Relaxed structures from a DFT study of Pt on Mo's site at the 1/2⟨111⟩ 71° mixed dislocation in Mo (Im-3m)

They can include metastable forms and reference structures, such as a clean host or a free molecule. Learned potentials proposed many of the starting structures, and made any amorphous part.

The defect in the dipole's cell (Mo608Pt), relaxed in PBEsol with the first 420 atoms held:
609
Lattice="37.2058 0 -0.4518 1.2365 31.0146 0.4354 0 0 8.1315" pbc="T T T"
Mo 36.503 13.11 -0.17
Mo 28.993 4.07 -0.117
Mo 36.82 4.25 -0.085
Mo 21.181 4.267 -0.144
Mo 25.13 6.333 -0.12
Mo 32.86 6.316 -0.112
Mo 17.371 6.608 -0.111
Mo 28.992 8.49 -0.117
Mo 36.648 8.634 -0.127
Mo 21.357 8.67 -0.1
Mo 32.789 10.741 -0.128
Mo 25.204 10.775 -0.101
Mo 28.992 12.929 -0.115
Mo 21.506 13.174 -0.055
Mo 25.257 15.262 -0.067
Mo 13.905 9.036 0.001
Mo 17.725 11.089 -0.047
Mo 14.124 13.567 0.037
Mo 17.855 15.637 0.018
Mo 21.602 17.72 0.013
Mo 10.41 11.468 0.111
Mo 10.399 15.875 0.106
Mo 6.924 9.01 0.228
Mo 6.688 13.537 0.182
Mo 2.95 15.581 0.2
Mo 22.271 30.952 0.219
Mo 3.434 6.584 0.337
Mo 3.089 11.046 0.273
Mo 3.693 2.279 0.429
Mo 7.634 4.643 0.438
Mo 7.77 0.3 0.521
Mo 15.705 0.194 0.643
Mo 11.747 2.535 0.604
Mo 19.779 2.158 0.719
Mo 15.888 4.507 0.737
Mo 11.963 6.821 0.708
Mo 31.592 4.093 0.797
Mo 23.794 4.17 0.767
Mo 27.705 6.286 0.785
Mo 35.445 6.386 0.794
Mo 19.969 6.503 0.786
Mo 31.546 8.502 0.784
Mo 23.896 8.584 0.795
Mo 16.336 8.886 0.841
Mo 27.727 10.72 0.792
Mo 35.31 10.815 0.764
Mo 20.198 10.967 0.831
Mo 31.505 12.939 0.774
Mo 23.987 13.062 0.827
Mo 16.582 13.432 0.902
Mo 20.321 15.509 0.894
Mo 5.072 28.987 0.946
Mo 9.275 9.206 1.041
Mo 12.848 11.391 0.952
Mo 9.16 13.642 1.036
Mo 12.898 15.846 0.98
Mo 16.654 17.957 0.961
Mo 9.136 18.08 1.014
Mo 20.443 20.052 0.958
Mo 5.331 20.204 1.024
Mo 12.914 20.298 0.997
Mo 16.745 22.435 0.993
Mo 9.094 22.517 1.004
Mo 20.672 24.516 1.003
Mo 12.935 24.733 1.003
Mo 16.847 26.849 1.021
Mo 9.049 26.926 0.991
Mo 12.955 29.146 1.013
Mo 5.542 11.198 1.137
Mo 5.418 15.718 1.07
Mo 20.862 28.861 1.069
Mo 6.079 6.699 1.244
Mo 1.978 8.735 1.219
Mo 1.771 13.242 1.159
Mo 2.253 4.361 1.279
Mo 2.436 0.066 1.365
Mo 6.379 2.417 1.367
Mo 10.411 0.344 1.469
Mo 10.405 4.759 1.465
Mo 18.37 0.067 1.57
Mo 22.428 2.039 1.639
Mo 14.434 2.425 1.569
Mo 26.396 4.1 1.68
Mo 34.199 4.157 1.712
Mo 18.549 4.379 1.656
Mo 30.28 6.28 1.691
Mo 22.553 6.41 1.687
Mo 14.726 6.717 1.691
Mo 26.442 8.519 1.693
Mo 34.1 8.553 1.686
Mo 18.83 8.77 1.719
Mo 30.258 10.707 1.687
Mo 22.694 10.862 1.719
Mo 26.483 12.975 1.71
Mo 34.012 13.005 1.66
Mo 15.277 11.234 1.798
Mo 19.039 13.299 1.776
Mo 22.786 15.382 1.77
Mo 19.135 17.845 1.843
Mo 11.562 9.219 1.891
Mo 11.65 13.653 1.893
Mo 7.902 15.827 1.942
Mo 15.384 15.757 1.855
Mo 11.649 18.09 1.903
Mo 15.437 20.244 1.889
Mo 7.852 20.278 1.916
Mo 19.283 22.349 1.888
Mo 11.648 22.529 1.905
Mo 7.78 24.703 1.9
Mo 15.511 24.686 1.909
Mo 19.46 26.752 1.932
Mo 11.648 26.949 1.905
Mo 7.714 29.086 1.871
Mo 15.577 29.082 1.937
Mo 7.973 11.368 1.982
Mo 4.231 13.387 2.03
Mo 4.138 17.908 1.959
Mo 0.83 6.478 2.149
Mo 4.482 8.855 2.097
Mo 0.609 10.919 2.105
Mo 1.02 2.149 2.216
Mo 4.919 4.491 2.198
Mo 8.834 6.815 2.218
Mo 5.109 0.192 2.293
Mo 9.07 2.532 2.331
Mo 13.05 0.301 2.416
Mo 17.114 2.289 2.507
Mo 13.177 4.653 2.495
Mo 36.503 13.11 2.54
Mo 28.993 4.07 2.593
Mo 36.82 4.25 2.625
Mo 21.181 4.267 2.567
Mo 25.13 6.333 2.59
Mo 32.86 6.316 2.599
Mo 17.371 6.608 2.6
Mo 28.992 8.49 2.594
Mo 36.648 8.634 2.584
Mo 21.357 8.67 2.61
Mo 32.789 10.741 2.583
Mo 25.204 10.775 2.61
Mo 28.992 12.929 2.596
Mo 25.257 15.262 2.644
Mo 13.905 9.036 2.712
Mo 17.725 11.089 2.663
Mo 21.506 13.174 2.656
Mo 14.124 13.567 2.748
Mo 17.855 15.637 2.729
Mo 21.602 17.72 2.723
Mo 10.41 11.467 2.822
Mo 10.399 15.875 2.816
Mo 6.629 18.014 2.839
Mo 14.158 18.044 2.789
Mo 17.947 20.157 2.78
Mo 10.383 20.311 2.812
Mo 6.541 22.465 2.813
Mo 14.199 22.5 2.805
Mo 18.088 24.609 2.811
Mo 10.36 24.739 2.807
Mo 6.441 26.862 2.786
Mo 14.244 26.919 2.819
Mo 10.339 29.147 2.796
Mo 6.924 9.01 2.939
Mo 6.688 13.537 2.893
Mo 2.95 15.581 2.911
Mo 18.212 28.98 2.86
Mo 22.271 30.952 2.93
Mo 3.434 6.584 3.047
Mo 3.089 11.046 2.983
Mo 3.693 2.279 3.139
Mo 7.634 4.643 3.148
Mo 7.77 0.3 3.232
Mo 11.747 2.535 3.315
Mo 15.705 0.194 3.353
Mo 19.779 2.158 3.43
Mo 15.888 4.507 3.448
Mo 11.963 6.821 3.419
Mo 31.592 4.093 3.508
Mo 23.794 4.17 3.477
Mo 27.705 6.286 3.495
Mo 35.445 6.386 3.505
Mo 19.969 6.503 3.497
Mo 31.546 8.502 3.495
Mo 23.896 8.584 3.505
Mo 27.727 10.72 3.502
Mo 35.31 10.815 3.475
Mo 20.198 10.967 3.542
Mo 31.505 12.939 3.485
Mo 23.987 13.062 3.537
Mo 16.336 8.886 3.552
Mo 16.582 13.432 3.612
Mo 20.321 15.509 3.605
Mo 12.848 11.391 3.662
Mo 9.16 13.642 3.746
Mo 12.898 15.846 3.691
Mo 16.654 17.957 3.672
Mo 9.136 18.08 3.725
Mo 20.443 20.052 3.668
Mo 5.331 20.204 3.735
Mo 12.914 20.298 3.707
Mo 16.745 22.435 3.704
Mo 9.094 22.517 3.714
Mo 20.672 24.516 3.713
Mo 12.935 24.733 3.714
Mo 16.847 26.849 3.732
Mo 9.049 26.926 3.701
Mo 5.072 28.987 3.657
Mo 12.955 29.146 3.724
Mo 9.274 9.205 3.752
Mo 5.542 11.198 3.848
Mo 5.418 15.718 3.78
Mo 20.862 28.861 3.78
Mo 1.978 8.735 3.929
Mo 1.771 13.242 3.869
Mo 2.253 4.361 3.99
Mo 6.079 6.699 3.954
Mo 2.436 0.066 4.075
Mo 6.379 2.417 4.078
Mo 10.411 0.344 4.179
Mo 10.405 4.759 4.176
Mo 18.37 0.067 4.28
Mo 22.428 2.039 4.349
Mo 14.434 2.425 4.279
Mo 26.396 4.1 4.39
Mo 34.199 4.157 4.423
Mo 18.549 4.379 4.367
Mo 30.28 6.28 4.402
Mo 22.553 6.41 4.398
Mo 14.726 6.717 4.402
Mo 26.442 8.519 4.404
Mo 34.1 8.553 4.396
Mo 18.83 8.77 4.429
Mo 30.258 10.707 4.397
Mo 22.694 10.862 4.429
Mo 26.483 12.975 4.42
Mo 34.012 13.005 4.37
Mo 15.277 11.234 4.509
Mo 19.039 13.299 4.487
Mo 22.786 15.382 4.48
Mo 11.562 9.219 4.602
Mo 11.65 13.653 4.603
Mo 15.384 15.757 4.565
Mo 19.135 17.845 4.553
Mo 11.649 18.09 4.613
Mo 15.437 20.244 4.6
Mo 7.852 20.278 4.627
Mo 19.283 22.349 4.599
Mo 11.648 22.529 4.616
Mo 7.78 24.703 4.61
Mo 15.511 24.686 4.619
Mo 19.46 26.752 4.642
Mo 11.648 26.949 4.616
Mo 7.714 29.086 4.581
Mo 15.577 29.082 4.647
Mo 7.973 11.368 4.693
Mo 4.231 13.387 4.741
Mo 7.902 15.827 4.653
Mo 4.138 17.908 4.669
Mo 4.482 8.855 4.808
Mo 0.609 10.919 4.816
Mo 1.02 2.149 4.926
Mo 4.919 4.491 4.909
Mo 0.83 6.478 4.86
Mo 8.834 6.815 4.928
Mo 5.109 0.192 5.004
Mo 9.07 2.532 5.041
Mo 13.05 0.301 5.126
Mo 17.114 2.289 5.218
Mo 13.177 4.653 5.205
Mo 28.993 4.07 5.304
Mo 36.82 4.25 5.336
Mo 21.181 4.267 5.277
Mo 25.13 6.333 5.301
Mo 32.86 6.316 5.309
Mo 17.371 6.608 5.31
Mo 28.992 8.49 5.304
Mo 36.648 8.634 5.294
Mo 21.357 8.67 5.321
Mo 32.788 10.741 5.293
Mo 25.204 10.775 5.32
Mo 28.992 12.929 5.307
Mo 36.503 13.11 5.251
Mo 13.905 9.036 5.422
Mo 17.725 11.089 5.374
Mo 21.506 13.174 5.366
Mo 25.257 15.262 5.354
Mo 17.855 15.637 5.439
Mo 21.602 17.721 5.434
Mo 10.41 11.467 5.532
Mo 14.124 13.567 5.459
Mo 10.399 15.875 5.527
Mo 14.158 18.044 5.5
Mo 17.947 20.157 5.49
Mo 10.383 20.311 5.522
Mo 6.541 22.465 5.524
Mo 14.199 22.5 5.516
Mo 18.088 24.609 5.522
Mo 10.36 24.739 5.518
Mo 6.441 26.862 5.497
Mo 14.244 26.919 5.529
Mo 10.339 29.147 5.507
Mo 6.924 9.01 5.649
Mo 6.688 13.537 5.603
Mo 2.95 15.581 5.621
Mo 6.629 18.014 5.55
Mo 18.212 28.98 5.57
Mo 22.271 30.952 5.64
Mo 3.089 11.046 5.694
Mo 3.693 2.279 5.85
Mo 3.434 6.584 5.758
Mo 7.77 0.3 5.942
Mo 7.634 4.642 5.859
Mo 11.747 2.535 6.025
Mo 15.705 0.194 6.064
Mo 19.779 2.158 6.14
Mo 11.963 6.821 6.129
Mo 31.592 4.093 6.218
Mo 23.794 4.17 6.188
Mo 15.888 4.507 6.158
Mo 27.705 6.286 6.206
Mo 35.445 6.386 6.215
Mo 19.969 6.503 6.207
Mo 31.546 8.502 6.205
Mo 23.896 8.584 6.216
Mo 27.727 10.72 6.213
Mo 35.31 10.815 6.185
Mo 31.505 12.939 6.195
Mo 23.987 13.062 6.248
Mo 16.336 8.886 6.262
Mo 20.198 10.967 6.252
Mo 16.582 13.432 6.323
Mo 20.321 15.509 6.315
Mo 12.848 11.39 6.373
Mo 12.898 15.846 6.401
Mo 16.654 17.957 6.382
Mo 9.136 18.08 6.435
Mo 20.443 20.052 6.379
Mo 5.331 20.204 6.445
Mo 12.914 20.298 6.418
Mo 16.745 22.435 6.415
Mo 9.094 22.517 6.425
Mo 20.672 24.516 6.424
Mo 12.935 24.733 6.424
Mo 16.847 26.849 6.442
Mo 9.049 26.926 6.412
Mo 5.072 28.987 6.367
Mo 12.955 29.146 6.434
Mo 9.274 9.206 6.463
Mo 9.16 13.642 6.457
Mo 5.418 15.718 6.491
Mo 20.862 28.861 6.49
Mo 1.978 8.735 6.64
Mo 5.542 11.198 6.558
Mo 1.771 13.242 6.58
Mo 2.253 4.361 6.7
Mo 6.079 6.699 6.665
Mo 2.436 0.066 6.786
Mo 6.379 2.417 6.789
Mo 10.411 0.344 6.89
Mo 10.405 4.758 6.887
Mo 18.37 0.067 6.991
Mo 14.434 2.425 6.99
Mo 22.428 2.039 7.06
Mo 26.396 4.1 7.101
Mo 34.199 4.157 7.134
Mo 18.549 4.379 7.078
Mo 30.28 6.28 7.113
Mo 22.553 6.41 7.109
Mo 14.726 6.717 7.113
Mo 26.442 8.519 7.115
Mo 34.1 8.553 7.107
Mo 18.83 8.77 7.14
Mo 30.258 10.707 7.108
Mo 22.694 10.862 7.14
Mo 26.483 12.975 7.131
Mo 34.012 13.005 7.081
Mo 15.277 11.234 7.22
Mo 19.039 13.299 7.198
Mo 22.786 15.382 7.191
Mo 11.562 9.219 7.313
Mo 11.65 13.653 7.314
Mo 15.384 15.757 7.276
Mo 19.135 17.845 7.264
Mo 11.649 18.09 7.324
Mo 15.437 20.244 7.311
Mo 7.852 20.278 7.338
Mo 19.283 22.349 7.31
Mo 11.648 22.529 7.327
Mo 7.78 24.703 7.321
Mo 15.511 24.686 7.33
Mo 11.648 26.949 7.327
Mo 7.714 29.086 7.292
Mo 7.973 11.368 7.404
Mo 7.902 15.827 7.364
Mo 4.138 17.908 7.38
Mo 19.46 26.752 7.353
Mo 15.577 29.082 7.358
Mo 4.482 8.855 7.519
Mo 0.609 10.919 7.527
Mo 4.231 13.387 7.452
Mo 1.02 2.149 7.637
Mo 4.919 4.491 7.62
Mo 0.83 6.478 7.571
Mo 8.834 6.815 7.639
Mo 5.109 0.192 7.715
Mo 13.05 0.301 7.837
Mo 9.07 2.532 7.752
Mo 17.114 2.289 7.929
Mo 13.177 4.653 7.916
Mo 14.158 18.044 8.211
Mo 17.947 20.157 8.201
Mo 10.383 20.311 8.233
Mo 6.541 22.465 8.235
Mo 14.199 22.5 8.227
Mo 18.088 24.609 8.233
Mo 10.36 24.739 8.229
Mo 6.441 26.862 8.208
Mo 14.244 26.919 8.24
Mo 10.339 29.147 8.218
Mo 6.629 18.014 8.261
Mo 18.212 28.98 8.281
Mo 25.063 1.94 -0.151
Mo 32.737 15.192 -0.151
Mo 32.924 1.927 -0.085
Mo 28.995 17.377 -0.1
Mo 25.372 19.793 -0.006
Mo 21.811 22.247 0.071
Mo 25.894 24.305 0.093
Mo 22.087 26.641 0.132
Mo 26.194 28.605 0.217
Mo 30.228 30.675 0.317
Mo 30.164 26.38 0.373
Mo 34.239 28.572 0.408
Mo 38.199 30.948 0.421
Mo 34.568 24.292 0.539
Mo 35.223 15.297 0.721
Mo 35.114 19.799 0.657
Mo 27.685 1.876 0.776
Mo 35.564 2.027 0.84
Mo 27.743 15.177 0.809
Mo 31.483 17.383 0.757
Mo 27.802 19.642 0.842
Mo 31.453 21.832 0.774
Mo 24.064 17.589 0.888
Mo 24.309 22.135 0.95
Mo 1.466 22.281 1.022
Mo 5.198 24.634 0.993
Mo 24.739 26.518 1.049
Mo 1.177 26.656 0.957
Mo 1.667 17.771 1.084
Mo 28.641 24.23 1.076
Mo 24.93 30.831 1.145
Mo 28.869 28.506 1.191
Mo 32.962 26.313 1.301
Mo 32.868 30.707 1.262
Mo 37.201 24.432 1.443
Mo 36.937 28.731 1.354
Mo 37.564 19.963 1.519
Mo 37.692 15.433 1.59
Mo 33.955 17.476 1.611
Mo 33.772 21.968 1.588
Mo 30.302 1.867 1.701
Mo 30.24 15.148 1.684
Mo 30.241 19.57 1.678
Mo 26.523 17.459 1.754
Mo 22.919 19.93 1.837
Mo 26.755 21.997 1.79
Mo 3.998 22.385 1.915
Mo 23.262 24.411 1.899
Mo 3.82 26.77 1.872
Mo 27.434 26.383 2.002
Mo 23.52 28.736 1.99
Mo 27.585 30.724 2.084
Mo 31.816 24.166 2.245
Mo 31.572 28.486 2.172
Mo 35.521 30.812 2.2
Mo 35.713 26.515 2.289
Mo 36.185 22.147 2.409
Mo 36.414 17.623 2.474
Mo 32.68 19.641 2.528
Mo 25.065 1.939 2.56
Mo 32.923 1.927 2.626
Mo 32.738 15.194 2.559
Mo 28.995 17.373 2.61
Mo 29.104 21.818 2.607
Mo 25.37 19.792 2.705
Mo 2.411 28.869 2.732
Mo 2.831 20.098 2.847
Mo 21.811 22.248 2.781
Mo 25.9 24.306 2.802
Mo 2.61 24.542 2.8
Mo 22.087 26.641 2.842
Mo 26.193 28.606 2.93
Mo 30.233 26.244 3.045
Mo 30.229 30.67 3.029
Mo 34.242 28.571 3.116
Mo 38.199 30.949 3.131
Mo 34.577 24.306 3.235
Mo 35.222 15.298 3.431
Mo 35.114 19.801 3.371
Mo 27.686 1.875 3.486
Mo 27.744 15.178 3.519
Mo 31.48 17.379 3.468
Mo 31.397 21.814 3.474
Mo 35.564 2.026 3.55
Mo 24.063 17.59 3.598
Mo 27.804 19.641 3.551
Mo 24.308 22.132 3.659
Mo 1.472 22.284 3.732
Mo 5.198 24.634 3.704
Mo 1.177 26.653 3.666
Mo 1.668 17.772 3.794
Mo 28.617 24.193 3.761
Mo 24.737 26.522 3.758
Mo 28.891 28.478 3.898
Mo 24.931 30.829 3.856
Mo 33.006 26.354 4.035
Mo 32.87 30.709 3.976
Mo 36.939 28.733 4.065
Mo 37.562 19.965 4.232
Mo 37.215 24.43 4.158
Mo 37.692 15.434 4.301
Mo 33.957 17.478 4.327
Mo 33.744 21.997 4.285
Mo 30.302 1.868 4.412
Mo 30.241 15.148 4.396
Mo 30.246 19.563 4.396
Mo 26.522 17.46 4.465
Mo 22.919 19.93 4.548
Mo 26.745 21.995 4.507
Mo 3.998 22.384 4.626
Mo 23.263 24.411 4.609
Mo 3.82 26.771 4.583
Mo 27.441 26.377 4.707
Mo 23.519 28.735 4.702
Mo 27.587 30.724 4.792
Mo 31.559 28.463 4.88
Mo 35.524 30.815 4.91
Mo 31.918 24.196 4.965
Mo 35.715 26.514 5.003
Mo 36.181 22.149 5.112
Mo 36.416 17.623 5.185
Mo 32.68 19.645 5.233
Mo 25.062 1.941 5.27
Mo 32.924 1.927 5.337
Mo 32.737 15.193 5.269
Mo 28.994 17.375 5.322
Mo 29.094 21.799 5.314
Mo 25.373 19.793 5.416
Mo 2.409 28.869 5.443
Mo 21.811 22.247 5.492
Mo 25.869 24.304 5.51
Mo 2.61 24.543 5.51
Mo 2.831 20.098 5.558
Mo 22.086 26.641 5.553
Mo 26.199 28.603 5.637
Mo 30.199 26.241 5.739
Mo 30.229 30.67 5.738
Mo 34.247 28.581 5.835
Mo 38.2 30.95 5.842
Mo 34.603 24.302 5.956
Mo 35.221 15.299 6.143
Mo 35.105 19.822 6.079
Mo 27.687 1.874 6.195
Mo 27.744 15.178 6.231
Mo 31.482 17.381 6.181
Mo 31.384 21.857 6.17
Mo 35.565 2.027 6.261
Mo 24.063 17.589 6.309
Mo 27.806 19.644 6.266
Mo 24.308 22.133 6.372
Mo 1.467 22.281 6.444
Mo 28.559 24.176 6.45
Mo 5.196 24.634 6.415
Mo 1.18 26.656 6.378
Mo 1.668 17.772 6.505
Mo 24.739 26.52 6.47
Mo 28.877 28.491 6.598
Mo 24.932 30.83 6.565
Mo 32.865 30.702 6.685
Mo 32.98 26.304 6.759
Mo 36.937 28.73 6.776
Mo 37.56 19.966 6.94
Mo 37.22 24.429 6.866
Mo 37.692 15.434 7.012
Mo 33.955 17.478 7.033
Mo 33.737 22.015 6.989
Mo 30.302 1.869 7.122
Mo 30.241 15.149 7.106
Mo 30.248 19.574 7.104
Mo 26.521 17.459 7.175
Mo 26.754 21.99 7.219
Mo 22.92 19.93 7.258
Mo 3.997 22.385 7.337
Mo 23.259 24.411 7.321
Mo 3.82 26.771 7.294
Mo 27.435 26.375 7.418
Mo 23.522 28.735 7.411
Mo 27.585 30.727 7.501
Pt 31.15 24.147 7.592
Mo 31.56 28.468 7.583
Mo 35.523 30.815 7.62
Mo 35.71 26.512 7.716
Mo 36.177 22.149 7.825
Mo 36.414 17.625 7.892
Mo 32.677 19.663 7.944
Mo 29.121 21.835 8.04
Mo 2.605 24.543 8.224
Mo 2.411 28.869 8.153
Mo 2.832 20.097 8.268
